Relaxed structures: P42/mnm TaO2(100) on Fddd TiSi2(010)

3 cells of TaO2(100) on 2 of TiSi2(010), with [010] along [101]; the film is strained by −0.7% and −3.4% in the plane and +2.4% along its normal. The learned potential PET-MAD placed the film on the substrate, for up to three pairs of terminations. DFT then relaxed up to 6 Å on each side of the interface, with the rest of the substrate held and the rest of the film rigid, and the same atoms of each slab alone.

The interface (30 O, 24 Si, 15 Ta and 12 Ti atoms), relaxed in r2SCAN+rVV10:
81
Lattice="-2.3886 4.2541 0 -7.1659 -4.2541 0 0 0 38.4" pbc="T T F"
Si -5.982 2.115 7
Si -1.204 2.115 7
Ti -9.549 -0.002 7.534
Ti -4.772 -0.002 7.534
Si -5.972 -2.124 8.276
Si -3.583 2.13 8.276
Si -7.164 0 8.68
Si -2.387 0.001 8.68
Ti -3.585 -2.126 9.608
Ti -1.197 2.128 9.608
Si -4.778 0.001 10.291
Si -0.001 0.001 10.291
Si -5.975 -2.128 10.848
Si -3.587 2.126 10.848
Ti -7.166 0.001 11.581
Ti -2.388 0.001 11.581
Si -3.583 -2.127 12.305
Si -1.194 2.127 12.305
Si -4.777 0 12.927
Si 0 0 12.927
Ti -5.976 -2.126 13.616
Ti -3.578 2.127 13.697
Si -7.185 0.006 14.268
Si -2.383 -0.006 14.47
Si -5.966 2.124 14.955
Si -1.208 2.106 14.969
Ti -2.39 4.227 15.714
Ti -4.747 0.01 15.819
Si -5.998 -2.096 16.224
Si -3.562 2.134 16.471
Si -7.125 -0.05 16.672
Si -2.308 -0.059 17.351
Ti -6.056 2.074 17.705
Ti -8.371 -2.041 17.891
Si -6.182 -3.327 18.184
Si -5.351 -0.525 18.569
O -5.043 1.01 19.335
O -2.566 2.382 19.316
O -6.806 -0.735 19.495
Ta -4.352 2.834 20.072
Ta -6.921 1.277 20.25
Ta -9.123 -0.22 20.357
O -3.716 -1.31 21.258
O -1.378 0.124 21.294
O -6.189 -2.75 21.392
O -3.761 1.587 21.666
O -6.172 0.177 21.807
O -8.478 -1.343 21.858
Ta -4.362 -0.106 22.704
Ta -6.684 -1.485 22.807
Ta -2.093 1.258 22.75
O -7.461 -3.14 23.778
O -4.992 -1.765 23.81
O -2.635 -0.353 23.816
O -7.418 -0.373 24.293
O -5.017 1.056 24.271
O -2.637 2.488 24.266
Ta -9.164 -0.108 25.29
Ta -6.775 1.31 25.29
Ta -4.386 2.728 25.29
O -6.162 -2.669 26.324
O -3.773 -1.251 26.324
O -1.385 0.167 26.324
O -8.573 -1.22 26.849
O -6.184 0.198 26.849
O -3.796 1.616 26.849
Ta -6.771 -1.542 27.8
Ta -4.382 -0.124 27.8
Ta -1.994 1.294 27.8
O -7.351 -3.3 28.806
O -4.962 -1.882 28.806
O -2.573 -0.465 28.806
O -7.276 -0.606 29.547
O -4.887 0.812 29.547
O -2.498 2.23 29.547
Ta -9.137 -0.169 30.211
Ta -6.749 1.249 30.211
Ta -4.36 2.667 30.211
O -5.79 -3.326 31.484
O -3.402 -1.908 31.484
O -1.013 -0.49 31.484

The strained slab of P42/mnm TaO2(100) alone (30 O and 15 Ta atoms), relaxed in r2SCAN+rVV10:
45
Lattice="-2.3886 4.2541 0 -7.1659 -4.2541 0 0 0 25.6" pbc="T T F"
O -5.319 1.794 6.57
O -3.064 3.136 6.557
O -7.586 0.029 6.84
Ta -9.254 -0.098 7.784
Ta -6.687 1.427 7.804
Ta -4.332 2.696 8.069
O -6.231 -2.479 8.437
O -3.825 -1.033 8.655
O -1.475 0.358 8.653
O -8.615 -1.158 9.245
O -6.162 0.304 9.267
O -3.718 1.534 9.417
Ta -6.772 -1.49 10.231
Ta -1.834 1.401 10.341
Ta -4.499 -0.186 10.352
O -2.631 -0.311 11.215
O -7.317 -3.24 11.269
O -4.99 -1.856 11.27
O -7.374 -0.376 11.825
O -4.981 1.056 11.807
O -2.612 2.472 11.802
Ta -9.138 -0.104 12.826
Ta -6.749 1.314 12.826
Ta -4.361 2.732 12.826
O -6.136 -2.665 13.86
O -3.748 -1.247 13.86
O -1.359 0.171 13.86
O -8.547 -1.216 14.385
O -6.159 0.202 14.385
O -3.77 1.62 14.385
Ta -6.745 -1.538 15.337
Ta -4.356 -0.121 15.337
Ta -1.968 1.298 15.337
O -7.325 -3.297 16.342
O -4.936 -1.879 16.342
O -2.548 -0.461 16.342
O -7.25 -0.603 17.084
O -4.861 0.815 17.084
O -2.473 2.234 17.084
Ta -9.112 -0.165 17.748
Ta -6.723 1.253 17.748
Ta -4.335 2.671 17.748
O -5.765 -3.322 19.02
O -3.376 -1.904 19.02
O -0.988 -0.486 19.02
